Relaxed structures from a DFT study of an S vacancy near the interface of h-BN on monolayer MoS2

They can include metastable forms and reference structures, such as a clean host or a free molecule. Learned potentials proposed many of the starting structures, and made any amorphous part.

A periodic cell (B126Mo26N126S51, charge -3, net moment 1 μB), relaxed in r2SCAN+rVV10:
329
Lattice="11.4384 0 0 0 19.8119 0 0 0 16.3476" pbc="T T T"
S 1.458 0.684 1.524
S 9.824 1.444 1.514
S 6.721 2.21 1.525
S 8.937 4.484 1.541
S 8.06 7.493 1.55
S 10.269 9.759 1.542
S 7.167 10.515 1.523
S 4.089 11.272 1.525
S 1.018 12.039 1.515
S 9.375 12.815 1.507
S 6.291 13.582 1.502
S 3.212 14.349 1.499
S 0.136 15.117 1.498
S 8.496 15.889 1.494
S 5.412 16.66 1.494
S 2.333 17.424 1.497
S 10.696 18.189 1.498
S 7.614 18.961 1.498
S 4.525 19.735 1.506
S 3.629 3.035 1.558
S 0.637 3.774 1.564
S 5.779 5.251 1.568
S 11.221 6.724 1.573
S 4.923 8.19 1.567
S 1.923 8.929 1.565
Mo 1.454 13.842 3.049
Mo 9.812 14.61 3.045
Mo 6.733 15.379 3.042
Mo 3.651 16.143 3.042
Mo 0.575 16.908 3.044
Mo 8.934 17.676 3.042
Mo 5.851 18.445 3.044
Mo 11.134 0.151 3.059
Mo 8.054 0.922 3.057
Mo 4.964 1.689 3.077
Mo 1.897 2.445 3.103
Mo 10.266 3.207 3.088
Mo 7.17 3.971 3.093
Mo 9.395 6.244 3.106
Mo 6.299 6.995 3.117
Mo 0.148 8.51 3.117
Mo 8.499 9.275 3.089
Mo 5.412 10.018 3.088
Mo 2.334 10.778 3.084
Mo 10.693 11.556 3.07
Mo 7.611 12.314 3.058
Mo 4.53 13.076 3.054
Mo 2.77 19.2 3.057
Mo 4.088 4.731 3.189
Mo 1.038 5.483 3.197
Mo 3.219 7.737 3.192
S 1.45 0.638 4.622
S 9.81 1.413 4.616
S 6.733 2.178 4.62
S 8.937 4.461 4.641
S 10.253 9.799 4.643
S 7.173 10.551 4.629
S 4.093 11.308 4.62
S 1.016 12.075 4.615
S 9.37 12.839 4.606
S 6.291 13.6 4.598
S 3.211 14.362 4.595
S 0.134 15.123 4.592
S 8.494 15.892 4.59
S 5.413 16.657 4.588
S 2.332 17.41 4.595
S 10.691 18.174 4.596
S 7.613 18.945 4.595
S 4.534 19.702 4.606
S 3.656 2.917 4.676
S 0.567 3.679 4.684
S 5.878 5.224 4.687
S 2.785 5.982 4.731
S 11.128 6.757 4.696
S 8.069 7.51 4.656
S 4.998 8.271 4.687
S 1.892 9.042 4.686
B 4.994 0.108 7.939
N 8.807 0.107 7.943
N 6.356 0.579 7.939
B 6.629 1.995 7.946
B 0.909 11.898 7.941
N 11.258 12.843 7.949
B 0.092 14.258 7.934
N 1.454 14.729 7.937
B 1.727 16.144 7.922
B 10.713 16.617 7.923
N 0.637 17.088 7.908
N 9.623 17.56 7.939
B 3.36 18.032 7.936
B 0.909 18.505 7.913
N 2.271 18.976 7.93
B 9.896 18.976 7.928
B 7.445 19.447 7.937
N 11.259 19.448 7.934
B 2.543 0.581 7.958
B 0.093 1.052 7.978
N 3.905 1.052 7.965
N 1.454 1.524 8.009
B 9.081 1.524 7.965
N 10.443 1.995 8.014
B 4.176 2.468 7.985
N 7.991 2.466 7.974
N 5.539 2.938 7.975
B 8.264 3.881 7.999
B 5.811 4.354 7.985
N 7.174 4.824 7.996
N 4.721 5.296 8.021
B 7.446 6.238 7.985
B 4.994 6.71 7.993
N 8.808 6.709 8.014
B 2.543 7.181 8.042
N 6.356 7.182 7.976
B 0.092 7.652 8.035
N 3.904 7.654 8.011
N 1.453 8.124 8.034
B 9.08 8.124 7.986
B 6.629 8.597 7.965
N 10.442 8.596 8.002
B 4.177 9.068 7.979
N 7.991 9.069 7.972
B 1.726 9.539 7.976
N 5.54 9.542 7.981
N 3.088 10.012 7.979
B 10.713 10.011 7.965
N 0.637 10.483 7.961
B 8.262 10.484 7.977
B 5.812 10.956 7.995
N 9.624 10.957 7.974
B 3.361 11.427 7.973
N 7.174 11.429 8.012
N 4.723 11.9 8.012
N 2.272 12.371 7.961
B 9.896 12.371 7.968
B 7.445 12.843 8.023
B 4.995 13.314 8.022
N 8.807 13.316 8.012
B 2.545 13.785 7.959
N 3.906 14.258 8.008
B 9.078 14.73 7.989
B 6.628 15.201 8.03
N 10.44 15.202 7.952
B 4.178 15.672 7.989
N 7.989 15.673 8.017
N 5.539 16.144 8.02
N 3.089 16.616 7.952
B 8.261 17.088 7.969
B 5.811 17.559 7.975
N 7.172 18.031 7.97
N 4.722 18.503 7.955
B 1.726 2.939 8.054
N 3.087 3.41 8.055
B 10.715 3.41 8.056
N 0.637 3.88 8.107
N 9.626 4.351 8.057
B 3.359 4.825 8.054
B 0.91 5.296 8.101
N 2.27 5.767 8.104
B 9.898 5.767 8.05
N 11.258 6.238 8.094
N 6.356 13.787 8.054
N 4.991 0.106 11.244
B 8.804 0.106 11.242
N 2.54 0.577 11.25
B 6.353 0.578 11.247
B 2.268 12.37 11.25
N 9.893 12.37 11.248
N 7.442 12.842 11.243
B 11.255 12.842 11.245
N 4.991 13.314 11.241
B 8.804 13.313 11.24
N 2.54 13.785 11.238
B 6.353 13.785 11.238
N 0.089 14.257 11.234
B 3.902 14.257 11.235
B 1.45 14.729 11.233
N 9.077 14.729 11.232
N 6.625 15.201 11.23
B 10.438 15.2 11.231
N 4.174 15.672 11.229
B 7.987 15.672 11.229
N 1.723 16.144 11.228
B 5.536 16.144 11.229
B 3.085 16.616 11.229
N 10.71 16.616 11.228
B 0.634 17.088 11.229
N 8.259 17.088 11.228
N 5.808 17.559 11.23
B 9.621 17.559 11.23
N 3.357 18.031 11.232
B 7.17 18.031 11.231
N 0.906 18.503 11.234
B 4.719 18.503 11.235
B 2.268 18.975 11.238
N 9.893 18.974 11.235
N 7.442 19.446 11.238
B 11.255 19.447 11.24
N 0.089 1.049 11.252
B 3.902 1.05 11.255
B 1.451 1.521 11.259
N 9.076 1.521 11.254
N 6.625 1.992 11.26
B 10.438 1.993 11.26
N 4.174 2.464 11.27
B 7.987 2.465 11.263
N 1.723 2.936 11.275
B 5.535 2.936 11.271
B 3.084 3.408 11.28
N 10.71 3.408 11.275
B 0.633 3.88 11.282
N 8.259 3.879 11.275
N 5.808 4.351 11.283
B 9.621 4.351 11.28
N 3.357 4.823 11.293
B 7.169 4.823 11.282
N 0.906 5.295 11.294
B 4.718 5.295 11.291
B 2.267 5.766 11.295
N 9.893 5.766 11.287
N 7.442 6.238 11.286
B 11.255 6.238 11.291
N 4.991 6.71 11.293
B 8.804 6.709 11.285
N 2.54 7.182 11.298
B 6.353 7.181 11.287
N 0.089 7.653 11.29
B 3.901 7.653 11.292
B 1.45 8.125 11.29
N 9.076 8.125 11.281
N 6.625 8.597 11.28
B 10.438 8.596 11.281
N 4.174 9.068 11.282
B 7.987 9.068 11.275
N 1.723 9.54 11.279
B 5.536 9.54 11.275
B 3.084 10.011 11.274
N 10.71 10.012 11.27
B 0.634 10.483 11.268
N 8.259 10.483 11.264
N 5.808 10.955 11.261
B 9.621 10.955 11.26
N 3.357 11.427 11.259
B 7.17 11.427 11.256
N 0.906 11.899 11.253
B 4.719 11.898 11.253
N 6.35 13.784 14.415
B 6.622 15.198 14.425
N 7.983 15.67 14.434
N 5.533 16.141 14.43
B 4.988 0.104 14.547
N 8.802 0.104 14.533
B 2.537 0.577 14.534
B 0.087 1.049 14.514
N 3.899 1.048 14.537
N 1.449 1.521 14.498
B 9.075 1.52 14.533
N 10.437 1.992 14.492
B 4.171 2.464 14.549
N 7.986 2.463 14.544
B 1.721 2.936 14.497
N 3.082 3.407 14.511
B 10.709 3.407 14.488
N 0.632 3.879 14.468
B 8.259 3.878 14.547
N 9.62 4.349 14.498
B 0.903 5.293 14.513
B 9.892 5.764 14.523
N 11.253 6.236 14.502
B 0.086 7.65 14.548
B 5.806 10.954 14.533
N 9.618 10.955 14.547
B 3.356 11.425 14.545
N 7.168 11.427 14.503
N 4.717 11.898 14.496
N 2.266 12.369 14.534
B 9.89 12.37 14.528
B 7.439 12.841 14.464
N 11.252 12.841 14.537
B 4.989 13.312 14.457
N 8.801 13.313 14.466
B 2.539 13.783 14.512
B 0.086 14.256 14.531
N 3.9 14.255 14.455
N 1.449 14.727 14.522
B 9.072 14.727 14.472
N 10.434 15.199 14.503
B 4.172 15.669 14.464
B 1.721 16.142 14.531
N 3.083 16.613 14.501
B 10.707 16.614 14.529
N 0.631 17.085 14.544
B 8.255 17.085 14.484
B 5.805 17.556 14.483
N 9.617 17.557 14.514
B 3.355 18.029 14.526
N 7.166 18.028 14.488
B 0.903 18.501 14.549
N 4.716 18.5 14.512
N 2.265 18.973 14.539
B 9.891 18.973 14.537
B 7.439 19.444 14.537
N 11.253 19.445 14.534
N 6.35 0.575 14.551
B 6.623 1.992 14.569
N 5.533 2.935 14.564
B 5.806 4.35 14.581
B 3.354 4.822 14.554
N 7.168 4.821 14.571
N 4.715 5.293 14.571
N 2.264 5.765 14.554
B 7.441 6.236 14.586
B 4.988 6.708 14.598
N 8.803 6.707 14.554
B 2.537 7.18 14.575
N 6.351 7.18 14.601
N 3.898 7.652 14.585
N 1.447 8.123 14.555
B 9.074 8.122 14.574
B 6.623 8.595 14.598
N 10.435 8.594 14.557
B 4.172 9.066 14.59
N 7.985 9.067 14.578
B 1.72 9.537 14.581
N 5.534 9.54 14.577
N 3.082 10.011 14.572
B 10.707 10.009 14.573
N 0.631 10.482 14.572
B 8.256 10.483 14.553
B 0.904 11.897 14.564

A periodic cell (B126Mo26N126S51, charge -2), relaxed in r2SCAN+rVV10:
329
Lattice="11.4384 0 0 0 19.8119 0 0 0 16.3476" pbc="T T T"
S 1.339 0.604 1.526
S 9.707 1.353 1.517
S 6.604 2.126 1.518
S 5.706 5.211 1.541
S 4.878 8.095 1.539
S 7.078 10.43 1.527
S 3.99 11.183 1.516
S 0.919 11.938 1.512
S 9.273 12.723 1.506
S 6.184 13.494 1.496
S 3.101 14.258 1.492
S 0.025 15.022 1.492
S 8.381 15.796 1.489
S 5.293 16.572 1.487
S 2.214 17.335 1.492
S 10.58 18.098 1.496
S 7.494 18.869 1.493
S 4.401 19.658 1.502
S 3.506 3.002 1.58
S 0.505 3.697 1.584
S 8.826 4.398 1.557
S 11.117 6.607 1.607
S 7.973 7.413 1.565
S 1.85 8.799 1.59
S 10.178 9.662 1.551
Mo 1.346 13.747 3.047
Mo 9.701 14.521 3.046
Mo 6.617 15.291 3.04
Mo 3.534 16.052 3.039
Mo 0.458 16.811 3.043
Mo 8.814 17.58 3.042
Mo 5.727 18.357 3.041
Mo 11.016 0.056 3.065
Mo 7.932 0.829 3.056
Mo 4.846 1.618 3.072
Mo 1.754 2.365 3.114
Mo 10.14 3.108 3.106
Mo 7.051 3.885 3.093
Mo 3.998 4.784 3.146
Mo 9.281 6.154 3.133
Mo 6.215 6.922 3.138
Mo 0.042 8.4 3.131
Mo 8.407 9.194 3.104
Mo 5.317 9.937 3.085
Mo 2.246 10.68 3.082
Mo 10.596 11.466 3.073
Mo 7.508 12.233 3.061
Mo 4.425 12.99 3.051
Mo 2.65 19.112 3.055
Mo 3.215 7.563 3.16
Mo 0.898 5.367 3.264
S 1.335 0.549 4.631
S 9.682 1.31 4.626
S 6.608 2.091 4.618
S 3.546 2.893 4.645
S 7.072 10.474 4.636
S 3.993 11.22 4.619
S 0.924 11.974 4.617
S 9.269 12.751 4.611
S 6.18 13.515 4.602
S 3.102 14.271 4.596
S 0.025 15.027 4.596
S 8.377 15.799 4.594
S 5.293 16.571 4.59
S 2.216 17.32 4.597
S 10.574 18.077 4.601
S 7.49 18.853 4.596
S 4.412 19.631 4.604
S 0.431 3.565 4.714
S 8.808 4.364 4.66
S 5.755 5.13 4.69
S 11.006 6.67 4.728
S 7.973 7.435 4.686
S 4.889 8.199 4.695
S 1.831 8.913 4.662
S 10.167 9.713 4.658
S 2.663 5.896 4.754
B 5.024 0.135 7.947
N 6.386 0.605 7.949
B 0.94 11.925 7.945
B 0.122 14.284 7.942
N 1.485 14.756 7.934
B 1.757 16.171 7.923
N 3.119 16.642 7.946
B 10.743 16.643 7.94
N 0.667 17.115 7.913
B 3.391 18.059 7.936
B 0.94 18.532 7.914
N 2.302 19.003 7.923
B 9.927 19.003 7.94
N 11.289 19.475 7.931
N 8.837 0.134 7.951
B 2.574 0.608 7.953
B 0.123 1.079 7.97
N 3.935 1.078 7.963
N 1.485 1.55 7.997
B 9.111 1.55 7.963
B 6.659 2.022 7.953
N 10.473 2.021 8.001
B 4.207 2.495 7.991
N 8.021 2.493 7.969
N 5.569 2.965 7.981
B 10.746 3.437 8.048
B 8.295 3.908 7.997
B 5.841 4.38 7.997
N 7.204 4.851 7.999
N 4.752 5.323 8.04
B 7.477 6.265 7.996
B 5.024 6.737 8.014
N 8.839 6.736 8.023
N 6.386 7.209 7.987
N 3.934 7.68 8.031
B 9.111 8.151 7.998
B 6.659 8.623 7.971
N 10.472 8.623 8.017
B 4.207 9.094 7.987
N 8.021 9.096 7.973
B 1.756 9.565 7.99
N 5.57 9.568 7.975
N 3.118 10.038 7.98
B 10.744 10.037 7.978
N 0.667 10.51 7.969
B 8.293 10.511 7.976
B 5.843 10.982 7.983
N 9.655 10.983 7.977
B 3.392 11.453 7.964
N 7.204 11.456 7.998
N 4.753 11.927 7.99
N 2.302 12.397 7.95
B 9.926 12.398 7.974
B 7.476 12.87 8.017
N 11.288 12.87 7.952
B 5.026 13.341 8.006
N 8.837 13.342 8.013
B 2.575 13.812 7.95
N 6.387 13.813 8.042
N 3.937 14.284 7.99
B 9.109 14.757 8.002
B 6.659 15.228 8.033
N 10.47 15.229 7.966
B 4.209 15.699 7.983
N 8.02 15.7 8.031
N 5.57 16.171 8.021
B 8.292 17.115 7.992
B 5.842 17.586 7.987
N 9.653 17.587 7.959
N 7.203 18.058 7.989
N 4.753 18.529 7.959
B 7.475 19.474 7.954
B 1.757 2.966 8.051
N 3.118 3.437 8.059
N 0.668 3.907 8.104
N 9.656 4.379 8.05
B 3.39 4.852 8.072
B 0.94 5.322 8.115
N 2.301 5.794 8.124
B 9.929 5.794 8.058
N 11.289 6.265 8.108
B 2.573 7.207 8.068
B 0.123 7.679 8.057
N 1.484 8.151 8.056
N 5.025 0.133 11.245
B 8.838 0.134 11.245
B 6.387 0.605 11.249
B 2.302 12.397 11.25
N 9.928 12.397 11.248
N 7.477 12.869 11.243
B 11.289 12.869 11.245
N 5.025 13.341 11.24
B 8.838 13.34 11.24
N 2.574 13.812 11.237
B 6.387 13.812 11.237
N 0.123 14.284 11.234
B 3.936 14.284 11.234
B 1.485 14.756 11.232
N 9.111 14.756 11.231
N 6.659 15.228 11.229
B 10.472 15.228 11.23
N 4.208 15.699 11.228
B 8.021 15.7 11.229
N 1.757 16.171 11.228
B 5.57 16.171 11.228
B 3.119 16.643 11.229
N 10.745 16.643 11.228
B 0.668 17.115 11.23
N 8.294 17.115 11.228
N 5.842 17.587 11.229
B 9.655 17.587 11.23
N 3.391 18.058 11.232
B 7.204 18.058 11.232
N 0.94 18.53 11.235
B 4.753 18.53 11.235
B 2.302 19.002 11.24
N 9.928 19.002 11.237
N 7.476 19.473 11.24
B 11.289 19.474 11.243
N 2.574 0.604 11.253
N 0.123 1.076 11.257
B 3.936 1.077 11.257
B 1.485 1.548 11.264
N 9.11 1.548 11.259
N 6.659 2.02 11.263
B 10.472 2.02 11.267
N 4.208 2.491 11.273
B 8.021 2.492 11.268
N 1.757 2.963 11.282
B 5.57 2.963 11.275
B 3.119 3.435 11.286
N 10.744 3.435 11.283
B 0.668 3.907 11.29
N 8.293 3.906 11.282
N 5.842 4.378 11.287
B 9.655 4.378 11.288
N 3.391 4.85 11.299
B 7.204 4.85 11.287
N 0.94 5.322 11.302
B 4.753 5.322 11.296
B 2.302 5.793 11.302
N 9.927 5.793 11.296
N 7.476 6.265 11.291
B 11.289 6.265 11.3
N 5.025 6.737 11.296
B 8.838 6.736 11.292
N 2.574 7.209 11.303
B 6.387 7.208 11.291
N 0.123 7.68 11.297
B 3.936 7.68 11.296
B 1.485 8.152 11.295
N 9.11 8.152 11.288
N 6.659 8.624 11.283
B 10.472 8.623 11.287
N 4.208 9.096 11.285
B 8.021 9.095 11.279
N 1.757 9.567 11.282
B 5.57 9.567 11.277
B 3.119 10.039 11.276
N 10.745 10.039 11.274
B 0.668 10.51 11.27
N 8.293 10.51 11.267
N 5.842 10.982 11.262
B 9.655 10.982 11.263
N 3.391 11.454 11.259
B 7.204 11.454 11.257
N 0.94 11.926 11.254
B 4.753 11.925 11.253
N 6.388 13.811 14.427
B 6.66 15.225 14.42
N 8.021 15.697 14.419
N 5.571 16.168 14.427
B 5.026 0.131 14.54
N 8.839 0.13 14.534
B 2.575 0.604 14.544
N 6.388 0.602 14.545
B 0.125 1.076 14.535
N 3.937 1.075 14.541
N 1.486 1.547 14.52
B 9.113 1.547 14.547
N 10.474 2.018 14.521
B 4.208 2.491 14.547
B 1.758 2.963 14.512
N 3.12 3.434 14.514
B 10.747 3.434 14.515
N 0.67 3.906 14.49
N 9.658 4.376 14.524
B 3.392 4.849 14.546
B 0.941 5.32 14.521
B 9.93 5.791 14.537
N 11.291 6.263 14.512
B 0.124 7.677 14.543
N 1.485 8.15 14.542
B 5.844 10.981 14.544
N 7.205 11.454 14.52
N 4.755 11.925 14.515
N 2.303 12.396 14.544
B 9.927 12.396 14.524
B 7.477 12.868 14.471
N 11.289 12.868 14.534
B 5.027 13.339 14.471
N 8.838 13.34 14.467
B 2.576 13.81 14.519
B 0.123 14.283 14.523
N 3.938 14.282 14.47
N 1.486 14.754 14.524
B 9.11 14.754 14.458
N 10.472 15.226 14.489
B 4.21 15.697 14.468
B 1.758 16.169 14.529
N 3.12 16.64 14.505
B 10.744 16.641 14.513
N 0.668 17.112 14.54
B 8.293 17.112 14.461
B 5.843 17.583 14.469
N 9.654 17.584 14.496
B 3.392 18.056 14.526
N 7.204 18.055 14.469
N 4.754 18.526 14.506
N 2.303 18.999 14.55
B 9.928 19 14.532
B 7.477 19.471 14.524
N 11.29 19.472 14.546
B 6.66 2.019 14.568
N 8.023 2.49 14.559
N 5.571 2.962 14.562
B 8.296 3.906 14.561
B 5.843 4.378 14.573
N 7.206 4.848 14.573
N 4.753 5.321 14.557
N 2.303 5.792 14.55
B 7.478 6.263 14.586
B 5.026 6.735 14.582
N 8.84 6.734 14.564
B 2.574 7.207 14.56
N 6.388 7.207 14.593
N 3.936 7.679 14.568
B 9.112 8.149 14.577
B 6.66 8.622 14.597
N 10.473 8.621 14.556
B 4.209 9.093 14.58
N 8.023 9.094 14.587
B 1.758 9.564 14.568
N 5.571 9.567 14.581
N 3.119 10.037 14.568
B 10.745 10.036 14.568
N 0.668 10.509 14.566
B 8.294 10.509 14.56
N 9.656 10.982 14.552
B 3.393 11.452 14.551
B 0.941 11.924 14.56
B 0.941 18.528 14.553

A periodic cell (B126Mo26N126S51, charge -2), relaxed in r2SCAN+rVV10:
329
Lattice="11.4384 0 0 0 19.8119 0 0 0 16.3476" pbc="T T T"
S 1.283 0.55 1.521
S 9.651 1.299 1.513
S 6.548 2.072 1.514
S 5.65 5.156 1.538
S 4.821 8.04 1.538
S 7.021 10.376 1.527
S 3.933 11.128 1.515
S 0.862 11.883 1.511
S 9.215 12.668 1.505
S 6.127 13.438 1.495
S 3.044 14.202 1.49
S 11.407 14.966 1.49
S 8.324 15.74 1.485
S 5.236 16.516 1.484
S 2.158 17.279 1.488
S 10.524 18.044 1.492
S 7.438 18.815 1.489
S 4.345 19.603 1.497
S 3.45 2.947 1.575
S 0.448 3.644 1.581
S 8.769 4.344 1.554
S 11.058 6.554 1.604
S 7.916 7.359 1.564
S 1.792 8.743 1.589
S 10.121 9.608 1.55
Mo 4.368 12.935 3.049
Mo 1.29 13.692 3.045
Mo 9.644 14.466 3.043
Mo 6.559 15.236 3.038
Mo 3.478 15.997 3.036
Mo 0.401 16.756 3.039
Mo 8.758 17.525 3.038
Mo 5.671 18.302 3.036
Mo 2.594 19.058 3.05
Mo 10.96 0.002 3.06
Mo 7.875 0.774 3.051
Mo 4.79 1.563 3.067
Mo 1.698 2.311 3.109
Mo 10.083 3.054 3.102
Mo 6.995 3.83 3.09
Mo 3.943 4.728 3.143
Mo 9.224 6.1 3.131
Mo 6.158 6.867 3.136
Mo 11.422 8.345 3.131
Mo 8.35 9.14 3.104
Mo 5.261 9.883 3.084
Mo 2.189 10.625 3.08
Mo 10.539 11.412 3.072
Mo 7.451 12.179 3.06
Mo 3.158 7.506 3.157
Mo 0.84 5.315 3.26
S 1.278 0.495 4.625
S 9.626 1.256 4.621
S 6.552 2.035 4.614
S 3.489 2.837 4.64
S 7.015 10.419 4.636
S 3.936 11.166 4.618
S 0.867 11.92 4.616
S 9.212 12.697 4.61
S 6.123 13.461 4.601
S 3.045 14.216 4.594
S 11.407 14.973 4.593
S 8.32 15.745 4.591
S 5.235 16.516 4.587
S 2.159 17.266 4.592
S 10.518 18.023 4.597
S 7.433 18.798 4.591
S 4.355 19.576 4.599
S 0.375 3.511 4.71
S 8.751 4.308 4.657
S 5.699 5.074 4.688
S 10.948 6.615 4.726
S 7.916 7.38 4.685
S 4.831 8.144 4.693
S 1.775 8.858 4.66
S 10.109 9.659 4.657
S 2.606 5.839 4.751
B 5.04 0.15 7.944
B 2.589 0.623 7.942
N 6.402 0.621 7.948
B 6.674 2.038 7.949
B 0.955 11.94 7.943
N 2.317 12.413 7.944
N 11.303 12.885 7.95
B 2.59 13.828 7.942
B 0.137 14.3 7.94
N 1.5 14.772 7.929
B 1.772 16.187 7.919
N 3.135 16.658 7.939
B 10.758 16.659 7.943
N 0.682 17.131 7.912
B 3.407 18.074 7.93
B 0.955 18.547 7.908
N 2.317 19.018 7.914
B 9.942 19.018 7.94
N 11.304 19.49 7.925
N 8.852 0.149 7.951
B 0.139 1.095 7.957
N 3.951 1.094 7.955
N 1.5 1.566 7.981
B 9.126 1.566 7.956
N 10.488 2.037 7.987
B 4.222 2.51 7.984
N 8.037 2.508 7.962
B 1.772 2.981 8.039
N 5.584 2.981 7.977
B 10.761 3.452 8.035
B 8.31 3.924 7.989
B 5.856 4.396 7.996
N 9.672 4.394 8.04
N 7.22 4.866 7.997
N 4.767 5.338 8.044
B 7.492 6.281 7.997
B 5.039 6.753 8.021
N 8.854 6.752 8.023
N 6.401 7.224 7.992
N 3.95 7.696 8.04
B 9.127 8.166 7.998
B 6.674 8.639 7.971
N 10.488 8.638 8.02
B 4.222 9.11 7.991
N 8.037 9.111 7.971
B 1.772 9.58 7.996
N 5.585 9.583 7.973
N 3.133 10.054 7.982
B 10.759 10.053 7.979
N 0.683 10.525 7.972
B 8.309 10.526 7.971
B 5.858 10.998 7.974
N 9.67 10.999 7.973
B 3.407 11.468 7.958
N 7.22 11.471 7.988
N 4.769 11.942 7.98
B 9.942 12.413 7.97
B 7.491 12.886 8.009
B 5.041 13.357 7.994
N 8.853 13.358 8.008
N 6.402 13.829 8.032
N 3.952 14.3 7.979
B 9.124 14.773 8.002
B 6.674 15.244 8.029
N 10.486 15.244 7.968
B 4.224 15.715 7.976
N 8.035 15.716 8.033
N 5.585 16.187 8.017
B 8.307 17.131 7.996
B 5.857 17.602 7.987
N 9.669 17.602 7.965
N 7.218 18.073 7.994
N 4.768 18.545 7.956
B 7.491 19.489 7.957
N 3.134 3.452 8.052
N 0.684 3.923 8.091
B 3.405 4.867 8.072
B 0.956 5.338 8.112
N 2.317 5.81 8.128
B 9.944 5.809 8.054
N 11.305 6.28 8.107
B 2.588 7.223 8.076
B 0.138 7.695 8.062
N 1.499 8.167 8.065
N 5.042 0.149 11.239
B 8.854 0.15 11.239
N 2.591 0.621 11.246
B 6.403 0.622 11.243
B 2.318 12.414 11.248
N 9.944 12.414 11.248
N 7.493 12.885 11.243
B 11.306 12.885 11.243
N 5.041 13.357 11.238
B 8.855 13.357 11.239
N 2.59 13.829 11.234
B 6.403 13.829 11.235
N 0.14 14.301 11.23
B 3.952 14.301 11.231
B 1.501 14.772 11.228
N 9.127 14.772 11.228
N 6.676 15.244 11.226
B 10.489 15.244 11.226
N 4.224 15.716 11.223
B 8.038 15.716 11.225
N 1.773 16.188 11.222
B 5.586 16.188 11.223
B 3.135 16.66 11.223
N 10.761 16.66 11.223
B 0.684 17.131 11.224
N 8.31 17.131 11.223
N 5.859 17.603 11.223
B 9.671 17.603 11.225
N 3.408 18.075 11.226
B 7.221 18.075 11.226
N 0.957 18.546 11.229
B 4.769 18.547 11.229
B 2.318 19.018 11.233
N 9.944 19.018 11.231
N 7.493 19.49 11.234
B 11.306 19.49 11.236
N 0.139 1.093 11.251
B 3.952 1.093 11.251
B 1.501 1.565 11.258
N 9.127 1.565 11.254
N 6.676 2.036 11.259
B 10.488 2.037 11.262
N 4.225 2.508 11.269
B 8.037 2.508 11.264
N 1.773 2.979 11.277
B 5.586 2.98 11.271
B 3.135 3.452 11.282
N 10.76 3.451 11.279
B 0.684 3.923 11.287
N 8.309 3.923 11.279
N 5.858 4.394 11.285
B 9.671 4.395 11.285
N 3.408 4.866 11.296
B 7.22 4.866 11.286
N 0.956 5.338 11.3
B 4.769 5.338 11.294
B 2.318 5.81 11.3
N 9.943 5.81 11.295
N 7.492 6.282 11.291
B 11.305 6.281 11.298
N 5.042 6.753 11.296
B 8.854 6.753 11.292
N 2.59 7.225 11.302
B 6.403 7.225 11.291
N 0.139 7.697 11.296
B 3.952 7.697 11.296
B 1.501 8.168 11.295
N 9.127 8.168 11.288
N 6.676 8.64 11.285
B 10.489 8.64 11.287
N 4.224 9.112 11.285
B 8.037 9.111 11.281
N 1.774 9.584 11.282
B 5.586 9.583 11.278
B 3.135 10.055 11.275
N 10.761 10.055 11.274
B 0.684 10.527 11.27
N 8.31 10.527 11.268
N 5.859 10.999 11.263
B 9.672 10.998 11.263
N 3.407 11.471 11.259
B 7.22 11.47 11.257
N 0.957 11.942 11.253
B 4.769 11.942 11.253
N 6.405 13.829 14.434
B 6.677 15.243 14.418
N 8.038 15.715 14.41
N 5.588 16.186 14.422
B 8.31 17.13 14.447
B 5.043 0.149 14.532
N 8.855 0.148 14.525
B 2.592 0.622 14.544
N 6.405 0.619 14.535
B 0.142 1.094 14.538
N 3.954 1.093 14.539
N 1.504 1.565 14.525
B 9.129 1.564 14.547
N 10.491 2.036 14.527
B 4.226 2.509 14.544
B 1.776 2.981 14.515
N 3.137 3.452 14.513
B 10.764 3.452 14.521
N 0.687 3.923 14.494
N 9.675 4.394 14.529
B 3.409 4.867 14.54
B 0.958 5.338 14.519
N 4.771 5.338 14.549
N 2.32 5.81 14.543
B 9.947 5.809 14.538
N 11.308 6.28 14.509
B 2.592 7.225 14.549
B 0.141 7.695 14.535
N 1.502 8.167 14.53
N 7.223 11.472 14.531
N 4.772 11.943 14.524
N 2.32 12.414 14.546
B 9.944 12.414 14.526
B 7.494 12.886 14.479
N 11.306 12.886 14.533
B 5.044 13.357 14.48
N 8.856 13.358 14.469
B 2.593 13.828 14.522
B 0.14 14.3 14.518
N 3.955 14.3 14.476
N 1.503 14.772 14.521
B 9.127 14.772 14.452
N 10.489 15.244 14.479
B 4.227 15.715 14.467
B 1.775 16.187 14.523
N 3.138 16.657 14.501
B 10.761 16.659 14.5
N 0.685 17.13 14.53
B 5.86 17.601 14.458
N 9.671 17.602 14.48
B 3.41 18.073 14.52
N 7.221 18.073 14.454
B 0.958 18.546 14.547
N 4.771 18.544 14.498
N 2.32 19.017 14.547
B 9.945 19.017 14.522
B 7.494 19.488 14.511
N 11.307 19.489 14.542
B 6.677 2.036 14.564
N 8.04 2.507 14.56
N 5.588 2.98 14.558
B 8.313 3.923 14.564
B 5.86 4.396 14.569
N 7.223 4.866 14.572
B 7.495 6.281 14.584
B 5.043 6.753 14.573
N 8.858 6.752 14.564
N 6.405 7.225 14.589
N 3.953 7.697 14.556
B 9.129 8.167 14.577
B 6.678 8.639 14.597
N 10.491 8.639 14.552
B 4.226 9.111 14.574
N 8.04 9.112 14.59
B 1.775 9.581 14.559
N 5.588 9.584 14.582
N 3.136 10.055 14.563
B 10.762 10.054 14.564
N 0.685 10.526 14.559
B 8.312 10.527 14.566
B 5.861 10.998 14.552
N 9.673 10.999 14.554
B 3.41 11.469 14.554
B 0.958 11.941 14.558
